Relaxed point defects in TaKW6S14 (P-6)

Each is one defect in a periodic cell, named by the atoms that it adds and removes. Nearby atoms may have rearranged, and its site needn't be the most stable one. Unless it was free, the lattice is the bulk crystal's, which may come from another functional.

W in place of one S atom (K3S41Ta3W19, charge +1, atomic moments summing to 0.9 μB), loosely relaxed in r2SCAN+rVV10:
66
Lattice="8.4517 0 -8.1111 -4.2259 7.3194 -8.1111 4.2259 7.3194 8.1111" pbc="T T T"
K 4.206 7.345 -12.151
S 5.973 2.767 -9.69
S 5.428 5.868 -9.687
S 2.38 6.953 -9.625
S -0.583 7.997 -9.646
S 4.84 9.103 -9.633
S 7.25 11.166 -9.634
W 7.834 3.209 -8.196
W 7.296 6.268 -8.207
Ta 8.451 0.032 -8.077
W 4.814 4.149 -8.114
W 1.799 5.201 -8.07
W -1.182 6.282 -8.071
Ta 4.25 7.303 -8.08
W 1.199 8.369 -8.074
W 6.664 9.415 -8.092
W 3.606 10.472 -8.073
W 6.028 12.525 -8.073
S 6.057 2.811 -6.571
S 7.861 7.968 -6.562
S 9.071 1.908 -6.547
S 3.029 3.83 -6.525
S -0.003 4.882 -6.507
S 5.563 5.835 -6.543
S -2.992 5.913 -6.516
S 2.388 6.951 -6.518
S -0.607 8.027 -6.525
S 4.855 9.101 -6.526
S 1.801 10.1 -6.519
S 7.251 11.144 -6.519
S 4.223 12.197 -6.514
S 6.59 14.292 -6.524
W 8.43 4.886 -6.374
K 4.241 7.324 -4.035
S 0 4.882 -1.709
S 0.643 1.774 -1.571
S 3.062 3.797 -1.579
S 2.372 6.997 -1.559
S -0.588 8.076 -1.593
S 6.044 2.773 -1.523
S 8.45 4.877 -1.522
S 5.46 5.891 -1.521
S 10.821 6.958 -1.52
S 7.825 8.015 -1.524
S 4.829 9.104 -1.512
S 1.813 10.139 -1.53
S 7.215 11.144 -1.529
S 4.223 12.2 -1.517
S 1.234 13.227 -1.512
W 1.745 5.179 -0.079
W 2.451 2.094 -0.003
W 4.825 4.156 0.02
W 7.262 6.275 0.038
Ta 4.204 7.31 0.033
W 1.185 8.395 -0.001
W 9.632 8.375 0.018
W 6.646 9.413 0.039
W 3.6 10.482 0.043
W 0.599 11.495 0.039
S 2.974 3.835 1.545
S 5.453 5.877 1.588
S 2.279 6.915 1.559
S 7.843 8.022 1.593
S 4.826 9.099 1.596
S 1.798 10.102 1.587
K 4.217 7.297 4.074

W in place of one S atom (K3S41Ta3W19, charge -3, atomic moments summing to 0.7 μB), relaxed in r2SCAN+rVV10:
66
Lattice="8.4517 0 -8.1111 -4.2259 7.3194 -8.1111 4.2259 7.3194 8.1111" pbc="T T T"
K 4.198 7.461 -12.201
S 5.274 5.823 -9.853
S 2.319 6.912 -9.721
S -0.613 7.955 -9.698
S 4.878 9.113 -9.686
S 6.061 2.793 -9.648
S 7.261 11.143 -9.633
W 6.983 6.299 -8.23
Ta 4.165 7.299 -8.168
W 1.189 8.334 -8.151
Ta 8.462 0.037 -8.079
W 7.849 3.245 -8.063
W 4.782 4.175 -8.139
W 1.781 5.174 -8.124
W -1.187 6.256 -8.1
W 6.667 9.381 -8.095
W 3.637 10.46 -8.129
W 6.048 12.535 -8.082
W 8.653 5.506 -6.716
S 3.004 3.817 -6.556
S 5.342 5.886 -6.561
S 2.344 6.936 -6.58
S -0.59 8.001 -6.568
S 4.824 9.071 -6.57
S 1.836 10.061 -6.591
S 9.114 1.881 -6.544
S 6.053 2.855 -6.529
S -0.005 4.849 -6.541
S -2.981 5.913 -6.521
S 7.836 7.925 -6.518
S 7.245 11.13 -6.516
S 4.238 12.18 -6.545
S 6.601 14.3 -6.524
K 4.124 7.307 -4.034
S 3.162 3.677 -1.745
S 6.099 2.735 -1.602
S 8.495 4.885 -1.555
S 5.493 5.902 -1.576
S 1.798 10.142 -1.604
S 7.207 11.1 -1.568
S 0.611 1.824 -1.538
S 0.012 4.929 -1.525
S 2.333 6.983 -1.522
S 10.836 6.978 -1.519
S -0.567 8.027 -1.54
S 7.853 8.029 -1.534
S 4.812 9.067 -1.539
S 4.188 12.14 -1.542
S 1.221 13.208 -1.519
W 4.885 4.108 -0.06
W 2.038 5.021 -0.105
W 2.501 2.084 -0.039
W 7.288 6.264 0.003
Ta 4.206 7.276 0.007
W 9.648 8.4 0.028
W 6.624 9.403 0.016
W 3.534 10.433 0.039
W 1.237 8.554 0.053
W 0.641 11.461 0.051
S 3.138 3.75 1.55
S 5.481 5.842 1.541
S 2.313 6.873 1.581
S 7.838 8.019 1.571
S 4.818 9.061 1.586
S 1.817 10.157 1.718
K 4.226 7.308 4.073

S in place of one K atom (K2S43Ta3W18, charge +1), loosely relaxed in r2SCAN+rVV10:
66
Lattice="8.4517 0 -8.1111 -4.2259 7.3194 -8.1111 4.2259 7.3194 8.1111" pbc="T T T"
Ta 4.204 7.314 -15.939
S 3.513 7.125 -13.281
S 6.071 2.775 -9.656
S 5.478 5.887 -9.726
S 2.379 6.959 -9.739
S -0.636 8.017 -9.666
S 4.858 9.102 -9.732
S 7.28 11.168 -9.658
W 1.818 5.211 -8.159
Ta 4.233 7.318 -8.181
W 1.2 8.366 -8.156
W 3.605 10.455 -8.161
W 7.837 3.177 -8.056
W 4.847 4.174 -8.132
W -1.14 6.258 -8.086
W 7.268 6.281 -8.142
W 6.659 9.417 -8.132
W 6.018 12.452 -8.074
S 3.03 3.855 -6.586
S 0.064 4.858 -6.561
S 5.465 5.913 -6.593
S 2.389 6.96 -6.608
S 7.84 8.012 -6.577
S 4.831 9.088 -6.6
S 1.816 10.084 -6.598
S 4.168 12.142 -6.562
S 9.168 1.939 -6.48
S 6.021 2.833 -6.509
S 8.459 4.931 -6.547
S -2.825 5.784 -6.476
S -0.558 8.028 -6.547
S 7.248 11.1 -6.51
S 6.349 14.224 -6.548
K 4.211 7.318 -4.083
S 6.034 2.773 -1.607
S 3.027 3.833 -1.57
S 0.006 4.855 -1.557
S 8.473 4.882 -1.572
S 5.488 5.897 -1.584
S 2.365 6.958 -1.578
S -0.603 8.025 -1.583
S 7.863 8.034 -1.559
S 4.841 9.119 -1.583
S 7.274 11.156 -1.594
S 4.218 12.201 -1.58
S 1.798 10.121 -1.548
S 0.596 1.723 -1.406
S 10.866 6.969 -1.415
S 1.194 13.259 -1.404
W 2.466 2.134 0.027
W 4.849 4.165 -0.034
W 1.813 5.211 -0.009
W 7.275 6.278 -0.009
Ta 4.231 7.323 -0.028
W 1.19 8.37 -0.014
W 9.607 8.437 0.048
W 6.654 9.438 -0.025
W 3.616 10.476 -0.011
W 0.611 11.464 0.062
S 5.47 5.89 1.532
S 2.381 6.965 1.54
S 4.846 9.106 1.537
S 3.076 3.877 1.553
S 7.775 8.044 1.562
S 1.833 10.057 1.569
K 4.219 7.317 4.076

S in place of one Ta atom (K3S43Ta2W18, charge +3), relaxed in r2SCAN+rVV10:
66
Lattice="8.4517 0 -8.1111 -4.2259 7.3194 -8.1111 4.2259 7.3194 8.1111" pbc="T T T"
K 4.11 7.305 -12.19
S 6.057 2.734 -9.65
S 5.473 5.879 -9.673
S 2.377 6.952 -9.658
S -0.586 8.023 -9.681
S 4.849 9.118 -9.681
S 7.258 11.214 -9.649
W 7.86 3.231 -8.118
W 4.842 4.135 -8.118
W 1.824 5.19 -8.106
W -1.125 6.255 -8.107
W 7.275 6.292 -8.124
Ta 4.239 7.334 -8.117
S -3.476 7.451 -8.111
W 1.203 8.373 -8.107
W 6.662 9.457 -8.121
W 3.593 10.465 -8.115
W 5.923 12.548 -8.113
S 9.064 1.863 -6.569
S 6.058 2.735 -6.586
S 8.469 4.923 -6.552
S -2.957 5.814 -6.573
S 5.48 5.878 -6.571
S 2.387 6.955 -6.557
S 7.824 8.042 -6.556
S 4.854 9.119 -6.559
S 7.256 11.207 -6.582
S 6.49 14.253 -6.582
S 3.051 3.838 -6.538
S 0.034 4.879 -6.534
S -0.588 8.026 -6.535
S 1.808 10.09 -6.547
S 4.17 12.175 -6.533
K 4.258 7.325 -4.06
S 6.029 2.768 -1.563
S 3.047 3.842 -1.574
S 0.02 4.919 -1.579
S 8.393 4.859 -1.582
S 5.453 5.882 -1.554
S 2.363 6.96 -1.56
S -0.626 8.045 -1.577
S 7.779 8.013 -1.568
S 1.848 10.063 -1.577
S 7.268 11.156 -1.572
S 4.26 12.198 -1.568
S 0.617 1.856 -1.546
S 10.71 6.937 -1.542
S 4.845 9.12 -1.545
S 1.27 13.138 -1.535
W 2.472 2.14 0
W 4.831 4.151 0.002
W 1.814 5.201 -0.008
W 7.248 6.265 0.002
Ta 4.217 7.317 0.001
W 9.547 8.303 -0.007
W 1.163 8.374 -0.008
W 6.66 9.45 0.004
W 3.618 10.492 0.004
W 0.672 11.4 -0.002
S 2.353 6.959 1.543
S 3.042 3.847 1.57
S 5.452 5.884 1.561
S 7.789 8.011 1.569
S 4.844 9.115 1.555
S 1.841 10.057 1.573
K 4.115 7.294 4.076

S in place of one W atom (K3S43Ta3W17, charge -4), loosely relaxed in r2SCAN+rVV10:
66
Lattice="8.4517 0 -8.1111 -4.2259 7.3194 -8.1111 4.2259 7.3194 8.1111" pbc="T T T"
K 4.273 7.338 -12.188
S 5.986 2.79 -9.715
S 5.478 5.904 -9.676
S 2.373 6.931 -9.694
S 4.841 9.113 -9.662
S 7.278 11.176 -9.667
S -0.659 7.944 -9.604
Ta 8.423 0.083 -8.112
W 7.698 3.241 -8.117
W 4.828 4.15 -8.118
W 1.784 5.156 -8.119
W -1.007 6.012 -8.114
W 7.282 6.33 -8.112
Ta 4.217 7.307 -8.114
W 1.206 8.339 -8.118
W 6.663 9.449 -8.104
W 3.593 10.469 -8.107
W 6.033 12.526 -8.106
S 3.038 3.821 -6.556
S 8.475 4.937 -6.577
S -2.949 5.95 -6.576
S 5.476 5.9 -6.556
S -0.657 7.946 -6.63
S 1.774 10.087 -6.568
S 6.588 14.288 -6.552
S 8.91 1.906 -6.484
S 5.986 2.793 -6.518
S 2.367 6.929 -6.547
S 7.853 8.066 -6.545
S 4.835 9.104 -6.549
S 7.279 11.177 -6.541
S 4.228 12.19 -6.548
S 0.1 4.782 -6.43
K 4.19 7.21 -4.046
S 4.32 12.1 -1.691
S 0.456 1.899 -1.64
S 3.033 3.929 -1.574
S 8.458 4.869 -1.556
S 5.494 5.899 -1.557
S 2.38 7.02 -1.561
S 10.813 6.963 -1.555
S 7.852 8.016 -1.573
S -0.599 8.072 -1.557
S 4.868 9.091 -1.567
S 1.832 10.136 -1.561
S 7.264 11.138 -1.57
S 6.005 2.773 -1.547
S 0.026 4.94 -1.537
S 1.274 13.264 -1.531
S 2.066 1.52 -0.007
W 4.823 4.187 -0.001
W 1.839 5.28 0.001
W 7.29 6.289 0.001
Ta 4.237 7.325 0
W 1.211 8.418 0.005
W 9.628 8.396 -0.002
W 6.679 9.407 -0.005
W 3.682 10.507 -0.002
W 0.627 11.524 0.005
S 3.033 3.925 1.571
S 5.493 5.899 1.557
S 2.386 7.017 1.57
S 7.851 8.021 1.569
S 4.871 9.094 1.56
S 1.838 10.137 1.568
K 4.248 7.251 4.068

One interstitial K atom (K9S112Ta8W48, charge +1), relaxed in r2SCAN+rVV10:
177
Lattice="0 0 -16.2222 -8.4517 -14.6388 0 -16.9034 0 0" pbc="T T T"
S -21.745 -13.951 -14.688
S -13.284 -13.934 -14.665
S -7.838 -12.851 -14.667
S -16.281 -12.847 -14.67
S -19.303 -11.856 -14.689
S -10.87 -11.858 -14.665
S -22.338 -10.789 -14.688
S -13.874 -10.803 -14.666
S -16.898 -9.757 -14.666
S -8.456 -9.755 -14.666
S -19.888 -8.745 -14.667
S -11.434 -8.748 -14.667
S -14.536 -7.682 -14.668
S -6.088 -7.676 -14.67
S -17.512 -6.615 -14.665
S -9.062 -6.613 -14.666
S -12.062 -5.528 -14.667
S -3.61 -5.523 -14.671
S -15.096 -4.541 -14.666
S -6.645 -4.537 -14.666
S -18.103 -3.486 -14.665
S -9.65 -3.485 -14.666
S -12.678 -2.444 -14.666
S -4.226 -2.439 -14.664
S -15.662 -1.435 -14.669
S -7.204 -1.431 -14.671
S -10.307 -0.362 -14.667
S -1.863 -0.365 -14.671
K -21.125 -12.2 -12.165
K -12.677 -7.319 -12.167
K -4.23 -7.262 -12.167
K -8.399 -0.025 -12.167
K -0.048 -0.032 -12.167
S -13.284 -13.934 -9.669
S -7.837 -12.85 -9.667
S -16.281 -12.846 -9.665
S -10.87 -11.858 -9.669
S -13.874 -10.803 -9.669
S -16.899 -9.757 -9.668
S -8.456 -9.755 -9.669
S -19.888 -8.745 -9.667
S -11.434 -8.748 -9.668
S -14.536 -7.681 -9.668
S -6.088 -7.676 -9.665
S -17.512 -6.614 -9.669
S -9.062 -6.613 -9.669
S -12.062 -5.528 -9.668
S -3.61 -5.523 -9.664
S -15.097 -4.541 -9.669
S -6.645 -4.537 -9.669
S -18.103 -3.486 -9.669
S -9.65 -3.485 -9.67
S -12.679 -2.444 -9.669
S -4.226 -2.439 -9.67
S -15.663 -1.434 -9.665
S -7.203 -1.431 -9.664
S -10.307 -0.361 -9.668
S -1.863 -0.364 -9.664
S -21.746 -13.951 -9.645
S -19.303 -11.856 -9.645
S -22.339 -10.789 -9.645
W -19.938 -13.588 -8.099
W -11.488 -13.581 -8.109
W -22.929 -12.536 -8.099
W -14.466 -12.536 -8.109
W -17.51 -11.476 -8.101
W -9.074 -11.479 -8.109
W -20.523 -10.472 -8.099
W -12.073 -10.477 -8.11
W -15.099 -9.435 -8.109
W -6.661 -9.425 -8.101
W -18.082 -8.359 -8.109
W -9.634 -8.357 -8.109
Ta -12.677 -7.319 -8.11
Ta -4.228 -7.315 -8.108
W -15.715 -6.265 -8.11
W -7.266 -6.26 -8.109
W -18.696 -5.218 -8.109
W -10.246 -5.216 -8.11
W -13.3 -4.164 -8.109
W -4.85 -4.159 -8.108
W -16.302 -3.162 -8.109
W -7.849 -3.158 -8.109
W -10.877 -2.118 -8.11
W -2.425 -2.12 -8.108
W -13.862 -1.055 -8.101
W -5.403 -1.039 -8.109
Ta -8.447 0.001 -8.109
Ta -0.002 -0.004 -8.108
S -7.841 -12.848 -6.55
S -10.87 -11.858 -6.55
S -11.435 -8.748 -6.552
S -14.536 -7.681 -6.552
S -12.061 -5.528 -6.552
S -3.61 -5.524 -6.552
S -9.651 -3.484 -6.55
S -7.205 -1.43 -6.553
S -10.307 -0.366 -6.551
S -1.862 -0.364 -6.552
S -21.74 -13.94 -6.546
S -13.284 -13.934 -6.549
S -16.28 -12.848 -6.548
S -19.315 -11.858 -6.546
S -22.331 -10.799 -6.545
S -13.873 -10.803 -6.549
S -16.899 -9.753 -6.543
S -8.459 -9.757 -6.543
S -19.884 -8.743 -6.55
S -6.088 -7.674 -6.548
S -17.512 -6.615 -6.549
S -9.062 -6.612 -6.549
S -15.097 -4.542 -6.549
S -6.646 -4.537 -6.549
S -18.103 -3.486 -6.548
S -12.675 -2.446 -6.544
S -4.226 -2.439 -6.547
S -15.665 -1.435 -6.548
K -12.677 -7.319 -4.056
K -4.225 -7.309 -4.056
K -8.443 -0.006 -4.056
K -0.009 -0.004 -4.056
S -21.74 -13.939 -1.566
S -13.284 -13.934 -1.564
S -16.28 -12.848 -1.565
S -7.84 -12.848 -1.561
S -19.316 -11.858 -1.567
S -10.87 -11.858 -1.562
S -22.331 -10.799 -1.566
S -13.873 -10.803 -1.563
S -16.899 -9.753 -1.569
S -8.458 -9.758 -1.569
S -19.884 -8.744 -1.562
S -11.434 -8.749 -1.561
S -14.536 -7.681 -1.561
S -6.088 -7.675 -1.564
S -17.512 -6.615 -1.563
S -9.062 -6.613 -1.563
S -12.061 -5.528 -1.561
S -3.61 -5.524 -1.561
S -15.097 -4.542 -1.563
S -6.645 -4.537 -1.564
S -18.103 -3.487 -1.564
S -9.65 -3.485 -1.563
S -12.675 -2.446 -1.569
S -4.226 -2.439 -1.566
S -15.664 -1.435 -1.564
S -7.205 -1.431 -1.561
S -10.307 -0.365 -1.562
S -1.862 -0.364 -1.56
W -19.938 -13.588 -0.013
W -11.489 -13.582 -0.003
W -22.928 -12.537 -0.013
W -14.466 -12.536 -0.004
W -17.51 -11.477 -0.011
W -9.074 -11.479 -0.002
W -20.523 -10.472 -0.013
W -12.073 -10.477 -0.002
W -15.099 -9.436 -0.004
W -6.661 -9.426 -0.01
W -18.082 -8.36 -0.003
W -9.634 -8.358 -0.004
Ta -12.677 -7.319 -0.003
Ta -4.228 -7.315 -0.004
W -15.715 -6.265 -0.003
W -7.266 -6.26 -0.004
W -18.696 -5.218 -0.003
W -10.246 -5.216 -0.003
W -13.3 -4.163 -0.004
W -4.85 -4.159 -0.004
W -16.301 -3.162 -0.003
W -7.849 -3.158 -0.004
W -10.877 -2.118 -0.003
W -2.425 -2.12 -0.004
W -13.862 -1.055 -0.01
W -5.403 -1.039 -0.004
Ta -8.447 0 -0.005
Ta -0.002 -0.004 -0.004

Ta in place of one W atom (K8S112Ta9W47, charge -1), relaxed in r2SCAN+rVV10:
176
Lattice="0 0 -16.2222 -8.4517 -14.6388 0 -16.9034 0 0" pbc="T T T"
S -13.292 -13.933 -14.662
S -16.29 -12.845 -14.665
S -19.323 -11.857 -14.666
S -10.881 -11.856 -14.661
S -13.882 -10.803 -14.662
S -16.905 -9.757 -14.661
S -8.452 -9.754 -14.664
S -19.878 -8.739 -14.664
S -11.435 -8.75 -14.666
S -14.538 -7.681 -14.665
S -6.086 -7.667 -14.664
S -17.51 -6.608 -14.662
S -9.06 -6.614 -14.662
S -12.058 -5.53 -14.665
S -3.609 -5.522 -14.665
S -15.092 -4.539 -14.662
S -6.644 -4.535 -14.661
S -18.101 -3.48 -14.663
S -9.648 -3.487 -14.662
S -12.674 -2.447 -14.659
S -4.229 -2.438 -14.659
S -15.66 -1.433 -14.665
S -7.208 -1.43 -14.664
S -10.304 -0.368 -14.664
S -1.869 -0.363 -14.665
S -21.713 -13.959 -14.643
S -7.871 -12.849 -14.649
S -22.318 -10.765 -14.645
K -16.908 -14.637 -12.185
K -21.132 -7.327 -12.187
K -12.676 -7.321 -12.185
K 0.001 -0.002 -12.191
S -21.739 -13.935 -9.67
S -13.287 -13.935 -9.67
S -16.289 -12.849 -9.669
S -7.836 -12.849 -9.67
S -19.323 -11.86 -9.67
S -10.87 -11.86 -9.67
S -22.329 -10.805 -9.67
S -13.877 -10.805 -9.67
S -16.904 -9.76 -9.672
S -8.452 -9.76 -9.672
S -19.887 -8.75 -9.669
S -11.435 -8.75 -9.669
S -14.537 -7.682 -9.669
S -6.085 -7.683 -9.669
S -17.513 -6.616 -9.67
S -9.061 -6.616 -9.67
S -12.062 -5.529 -9.669
S -3.611 -5.53 -9.67
S -15.097 -4.54 -9.67
S -6.645 -4.54 -9.67
S -18.103 -3.485 -9.67
S -9.651 -3.485 -9.67
S -12.679 -2.44 -9.672
S -4.226 -2.44 -9.672
S -15.661 -1.429 -9.67
S -7.21 -1.429 -9.669
S -10.312 -0.363 -9.669
S -1.858 -0.363 -9.67
W -19.942 -13.584 -8.111
W -11.489 -13.585 -8.111
W -22.924 -12.538 -8.111
W -14.472 -12.538 -8.111
W -17.526 -11.482 -8.111
W -9.074 -11.482 -8.111
W -20.527 -10.479 -8.111
W -12.074 -10.479 -8.111
W -15.103 -9.437 -8.111
W -6.651 -9.438 -8.111
W -18.085 -8.361 -8.111
W -9.633 -8.361 -8.111
Ta -12.678 -7.32 -8.111
Ta -4.227 -7.321 -8.111
W -15.716 -6.265 -8.111
W -7.264 -6.265 -8.111
W -18.698 -5.218 -8.111
W -10.246 -5.218 -8.111
W -13.3 -4.162 -8.111
W -4.848 -4.162 -8.111
W -16.3 -3.158 -8.111
W -7.849 -3.159 -8.111
W -10.877 -2.118 -8.111
W -2.425 -2.117 -8.111
W -13.859 -1.041 -8.111
W -5.408 -1.042 -8.111
Ta -8.453 -0.001 -8.111
Ta 0 0 -8.111
S -21.739 -13.935 -6.551
S -13.287 -13.935 -6.551
S -16.289 -12.849 -6.552
S -7.836 -12.849 -6.552
S -19.323 -11.86 -6.551
S -10.87 -11.86 -6.551
S -22.329 -10.805 -6.551
S -13.877 -10.805 -6.552
S -19.887 -8.75 -6.552
S -11.435 -8.75 -6.553
S -14.537 -7.682 -6.553
S -6.085 -7.683 -6.553
S -17.513 -6.616 -6.552
S -9.061 -6.616 -6.551
S -12.062 -5.529 -6.552
S -3.611 -5.53 -6.552
S -15.097 -4.54 -6.552
S -6.645 -4.54 -6.552
S -18.103 -3.485 -6.552
S -9.651 -3.485 -6.552
S -4.227 -2.441 -6.55
S -15.661 -1.429 -6.552
S -7.21 -1.429 -6.552
S -10.312 -0.363 -6.553
S -1.858 -0.363 -6.552
S -16.904 -9.76 -6.55
S -8.452 -9.76 -6.55
S -12.679 -2.44 -6.55
K -21.132 -7.326 -4.034
K -12.676 -7.321 -4.036
K -8.456 0.001 -4.036
K 0.001 -0.002 -4.03
S -21.714 -13.958 -1.577
S -13.292 -13.933 -1.56
S -16.289 -12.845 -1.558
S -7.871 -12.85 -1.571
S -19.323 -11.857 -1.556
S -10.881 -11.856 -1.56
S -22.318 -10.766 -1.576
S -13.882 -10.803 -1.56
S -16.905 -9.756 -1.561
S -8.452 -9.754 -1.558
S -11.435 -8.75 -1.556
S -19.878 -8.739 -1.558
S -14.538 -7.681 -1.557
S -6.086 -7.667 -1.558
S -17.51 -6.608 -1.559
S -9.06 -6.614 -1.56
S -12.059 -5.53 -1.557
S -3.609 -5.522 -1.557
S -15.093 -4.539 -1.559
S -6.643 -4.535 -1.561
S -18.101 -3.48 -1.558
S -9.648 -3.486 -1.56
S -12.675 -2.446 -1.562
S -4.229 -2.438 -1.562
S -15.66 -1.432 -1.555
S -7.207 -1.43 -1.558
S -10.304 -0.368 -1.558
S -1.868 -0.363 -1.556
W -19.928 -13.589 0.001
W -11.498 -13.581 0.001
Ta -22.918 -12.537 0.001
W -14.475 -12.535 0
W -17.526 -11.479 0
W -9.09 -11.473 0.001
W -20.518 -10.462 0
W -12.082 -10.479 0
W -15.105 -9.435 0
W -6.652 -9.415 0
W -18.08 -8.351 0
W -9.633 -8.357 0
Ta -12.677 -7.32 0
Ta -4.224 -7.314 0
W -15.714 -6.26 0
W -7.262 -6.255 0
W -18.695 -5.21 0
W -10.242 -5.218 0
W -13.294 -4.165 0
W -4.849 -4.156 0
W -16.297 -3.16 0.001
W -7.847 -3.158 0
W -10.873 -2.122 0
W -2.432 -2.115 0.001
W -13.854 -1.052 0.001
W -5.409 -1.04 0
Ta -8.45 -0.002 0
Ta -0.007 -0.008 0.001
